Relaxed structures: R-3c Ga2O3(0001) on P63/mmc Li3As(0001)

3 cells of Ga2O3(0001) on 4 of Li3As(0001), with [01-10] along [11-20]; the film is strained by +0.6% and +0.6% in the plane and −0.4% along its normal. The learned potential PET-MAD placed the film on the substrate, for up to three pairs of terminations. DFT then relaxed up to 6 Å on each side of the interface, with the rest of the substrate held and the rest of the film rigid, and the same atoms of each slab alone.

The interface (24 As, 48 Ga, 72 Li and 72 O atoms), relaxed in r2SCAN+rVV10:
216
Lattice="8.6899 0 0 -4.345 7.5257 0 0 0 53.76" pbc="T T F"
Li 2.174 1.254 7.284
Li 6.519 1.254 7.284
Li 0.002 5.017 7.284
Li 4.346 5.017 7.284
As 0 2.508 8.43
As 4.345 2.508 8.43
As -2.172 6.271 8.43
As 2.173 6.271 8.43
Li 2.172 3.762 8.547
Li 6.517 3.762 8.547
Li -0.001 7.524 8.547
Li 4.344 7.524 8.547
Li 2.169 1.252 9.774
Li 6.514 1.252 9.774
Li -0.003 5.015 9.774
Li 4.342 5.015 9.774
Li -0.004 2.509 11.036
Li 4.341 2.509 11.036
Li -2.176 6.272 11.036
Li 2.169 6.272 11.036
Li 0 0 12.315
Li 4.345 0 12.315
As 2.173 1.254 12.315
As 6.517 1.254 12.315
Li -2.173 3.763 12.315
Li 2.173 3.763 12.315
As 0 5.017 12.315
As 4.345 5.017 12.315
Li 0 2.509 13.599
Li 4.345 2.509 13.599
Li -2.172 6.271 13.599
Li 2.172 6.271 13.599
Li 2.173 1.254 14.904
Li 6.517 1.254 14.904
Li 0 5.017 14.904
Li 4.345 5.017 14.904
Li 0 0 16.189
Li 4.345 0 16.189
As 0 2.509 16.189
As 4.345 2.509 16.189
Li -2.173 3.763 16.189
Li 2.173 3.763 16.189
As -2.172 6.271 16.189
As 2.172 6.271 16.189
Li 2.173 1.254 17.473
Li 6.517 1.254 17.473
Li 0 5.017 17.473
Li 4.345 5.017 17.473
Li 0 2.509 18.779
Li 4.345 2.509 18.779
Li -2.172 6.271 18.779
Li 2.172 6.271 18.779
Li 0 0 20.063
Li 4.345 0 20.063
As 2.173 1.254 20.063
As 6.517 1.254 20.063
Li -2.173 3.763 20.063
Li 2.173 3.763 20.063
As 0 5.017 20.063
As 4.345 5.017 20.063
Li 0 2.509 21.347
Li 4.345 2.509 21.347
Li -2.172 6.271 21.347
Li 2.172 6.271 21.347
Li 2.173 1.254 22.652
Li 6.517 1.254 22.652
Li 0 5.017 22.652
Li 4.345 5.017 22.652
Li 0 0 23.937
Li 4.345 0 23.937
As 0 2.509 23.937
As 4.345 2.509 23.937
Li -2.173 3.763 23.937
Li 2.173 3.763 23.937
As -2.172 6.271 23.937
As 2.172 6.271 23.937
Li 2.174 1.172 25.168
Li 6.449 1.293 25.167
Li 4.344 5.014 25.154
Li 0.071 5.053 25.168
Li 0.001 2.506 26.538
Li 4.39 2.517 26.635
Li 2.162 6.223 26.636
Li -2.205 6.293 26.636
Li 2.272 3.708 27.417
Li -2.181 3.857 27.421
Li 4.265 7.46 27.406
As 4.344 5.013 27.615
As 2.039 1.104 27.74
As 6.463 1.432 27.739
As 0.195 4.96 27.742
Li 0.005 7.516 28.195
Li 0.009 2.49 29.176
Li 3.006 2.512 29.622
Li -1.507 5.074 29.626
Li 2.877 7.399 29.615
Ga 1.516 0.089 30.052
Ga 5.867 2.379 30.055
Ga 1.332 4.992 30.055
O -0.099 0.838 30.646
O 1.489 3.219 30.648
O -1.366 3.403 30.648
O 4.332 3.239 30.731
O -2.804 5.855 30.73
O 2.842 5.894 30.734
O 5.89 0.677 30.828
O 2.977 0.96 30.829
O -0.153 5.819 30.835
Ga 4.354 4.996 31.467
Ga 0.008 2.486 31.685
Ga 0.007 7.504 31.691
Ga 2.943 2.472 32.128
Ga -1.446 5.034 32.13
Ga 2.874 7.478 32.126
O 3.032 4.208 32.942
O 5.695 4.24 32.94
O 4.333 6.532 32.942
O 4.353 1.511 33.039
O 1.345 1.738 32.984
O 7.382 1.704 32.983
O -0.011 4.016 32.986
O -1.319 6.735 33.042
O 1.337 6.736 33.039
Ga 5.808 2.5 33.786
Ga 1.468 4.982 33.785
Ga -2.905 7.5 33.785
Ga 0.009 2.485 34.429
Ga 4.354 4.993 34.35
Ga 0.01 7.503 34.45
O 0.138 0.736 35.199
O 2.767 0.739 35.221
O 5.807 0.97 35.222
O -1.571 3.247 35.199
O 4.486 3.257 35.193
O 1.459 3.472 35.199
O 0.141 5.747 35.222
O 2.785 5.747 35.194
O -2.897 5.977 35.192
Ga 2.905 2.485 36.013
Ga -1.44 4.993 36.013
Ga 2.905 7.502 36.013
Ga 5.803 2.485 36.607
Ga 1.458 4.994 36.607
Ga -2.887 7.502 36.607
O 7.25 1.498 37.425
O 1.587 1.724 37.425
O 4.225 1.724 37.425
O 2.905 4.007 37.425
O -0.12 4.232 37.425
O 5.932 4.232 37.425
O -1.44 6.515 37.425
O 1.587 6.741 37.425
O 4.224 6.741 37.425
Ga 0.008 2.484 38.242
Ga 4.353 4.993 38.242
Ga 0.008 7.502 38.242
Ga 2.905 2.484 38.837
Ga -1.44 4.993 38.837
Ga 2.905 7.502 38.837
O 3.033 0.737 39.653
O 5.672 0.738 39.654
O 0.009 0.962 39.653
O -1.312 3.246 39.653
O 1.328 3.246 39.654
O 4.354 3.47 39.653
O -3.018 5.755 39.654
O 3.033 5.755 39.653
O 0.009 5.979 39.653
Ga 5.802 2.485 40.471
Ga 1.457 4.993 40.471
Ga -2.888 7.502 40.471
Ga 0.009 2.485 41.065
Ga 4.354 4.994 41.065
Ga 0.009 7.502 41.065
O 1.456 1.498 41.883
O 4.484 1.724 41.882
O 7.121 1.724 41.882
O 5.801 4.007 41.883
O 0.139 4.232 41.882
O 2.776 4.232 41.882
O 1.456 6.515 41.883
O -1.569 6.741 41.882
O 4.484 6.741 41.882
Ga 2.904 2.484 42.705
Ga -1.441 4.993 42.705
Ga 2.904 7.501 42.705
Ga 5.801 2.484 43.273
Ga 1.456 4.992 43.273
Ga -2.888 7.501 43.273
O 5.906 0.746 44.123
O -0.099 0.754 44.126
O 2.91 0.935 44.123
O 1.561 3.254 44.123
O 4.246 3.263 44.126
O -1.435 3.443 44.123
O -2.784 5.763 44.123
O -0.099 5.771 44.126
O 2.91 5.952 44.123
Ga 0.01 2.484 45.117
Ga 4.354 4.992 45.117
Ga 0.01 7.501 45.117
Ga 2.906 2.484 45.475
Ga -1.439 4.992 45.475
Ga 2.906 7.501 45.475
O 7.368 1.651 46.349
O 3.023 4.159 46.349
O -1.322 6.668 46.349
O 4.3 1.545 46.35
O 1.397 1.749 46.351
O -0.045 4.053 46.35
O 5.742 4.258 46.351
O 4.3 6.562 46.35
O 1.397 6.766 46.351
Ga 5.803 2.486 46.471
Ga 1.458 4.995 46.471
Ga -2.887 7.503 46.471

The strained slab of R-3c Ga2O3(0001) alone (48 Ga and 72 O atoms), relaxed in r2SCAN+rVV10:
120
Lattice="8.6899 0 0 -4.345 7.5257 0 0 0 30.24" pbc="T T F"
Ga 5.803 2.481 7.239
Ga 1.457 4.99 7.239
Ga -2.887 7.499 7.239
O 5.864 0.708 7.316
O -0.109 0.807 7.316
O 2.963 0.913 7.315
O 1.519 3.217 7.316
O 4.236 3.315 7.316
O -1.382 3.422 7.316
O -2.826 5.725 7.316
O -0.109 5.824 7.316
O 2.963 5.93 7.316
Ga 0.009 2.482 8.186
Ga 4.354 4.99 8.186
Ga 0.009 7.499 8.186
Ga 2.906 2.482 8.545
Ga -1.439 4.99 8.545
Ga 2.906 7.499 8.545
O 4.352 1.526 9.536
O 1.355 1.707 9.536
O 7.355 1.703 9.537
O 0.007 4.035 9.536
O 3.01 4.212 9.537
O 5.7 4.215 9.536
O 4.352 6.543 9.536
O -1.335 6.72 9.537
O 1.355 6.724 9.536
Ga 5.802 2.482 10.399
Ga 1.457 4.99 10.399
Ga -2.887 7.499 10.399
Ga 0.009 2.482 10.95
Ga 4.354 4.991 10.95
Ga 0.009 7.499 10.95
O 0.14 0.742 11.78
O 2.782 0.73 11.78
O 5.796 0.957 11.78
O -1.563 3.239 11.78
O 4.485 3.251 11.78
O 1.451 3.465 11.78
O 2.782 5.747 11.78
O 0.14 5.76 11.781
O -2.894 5.974 11.78
Ga 2.906 2.482 12.591
Ga -1.439 4.991 12.591
Ga 2.906 7.499 12.591
Ga 5.803 2.483 13.185
Ga 1.458 4.991 13.185
Ga -2.887 7.5 13.185
O 7.25 1.496 14.003
O 1.588 1.721 14.003
O 4.225 1.721 14.002
O 2.905 4.004 14.003
O -0.12 4.23 14.002
O 5.932 4.23 14.003
O -1.44 6.513 14.003
O 1.588 6.738 14.003
O 4.225 6.738 14.002
Ga 0.008 2.482 14.819
Ga 4.353 4.99 14.819
Ga 0.008 7.499 14.819
Ga 2.906 2.482 15.415
Ga -1.439 4.99 15.415
Ga 2.906 7.499 15.415
O 3.034 0.735 16.231
O 5.673 0.735 16.232
O 0.009 0.959 16.231
O -1.311 3.243 16.231
O 1.328 3.244 16.232
O 4.354 3.467 16.231
O -3.017 5.752 16.232
O 3.034 5.752 16.231
O 0.009 5.976 16.231
Ga 5.802 2.482 17.049
Ga 1.457 4.991 17.049
Ga -2.887 7.499 17.049
Ga 0.01 2.483 17.642
Ga 4.355 4.991 17.642
Ga 0.01 7.5 17.642
O 1.457 1.496 18.46
O 4.484 1.721 18.46
O 7.122 1.721 18.46
O 5.802 4.004 18.46
O 0.139 4.23 18.46
O 2.777 4.23 18.46
O 1.457 6.513 18.46
O -1.568 6.738 18.46
O 4.484 6.738 18.46
Ga 2.905 2.482 19.283
Ga -1.44 4.99 19.283
Ga 2.905 7.499 19.283
Ga 5.802 2.481 19.85
Ga 1.457 4.99 19.85
Ga -2.888 7.498 19.85
O 5.907 0.743 20.7
O -0.099 0.752 20.703
O 2.91 0.932 20.701
O 1.562 3.252 20.7
O 4.246 3.26 20.703
O -1.434 3.441 20.701
O -2.783 5.76 20.7
O -0.099 5.769 20.703
O 2.91 5.95 20.701
Ga 0.01 2.481 21.695
Ga 4.355 4.99 21.695
Ga 0.01 7.498 21.695
Ga 2.907 2.481 22.053
Ga -1.438 4.99 22.053
Ga 2.907 7.498 22.053
O 4.301 1.542 22.928
O 7.368 1.648 22.927
O 1.397 1.747 22.929
O -0.044 4.051 22.928
O 3.023 4.157 22.927
O 5.742 4.255 22.929
O 4.301 6.559 22.928
O -1.321 6.665 22.927
O 1.397 6.764 22.929
Ga 5.803 2.484 23.049
Ga 1.458 4.992 23.049
Ga -2.887 7.501 23.049
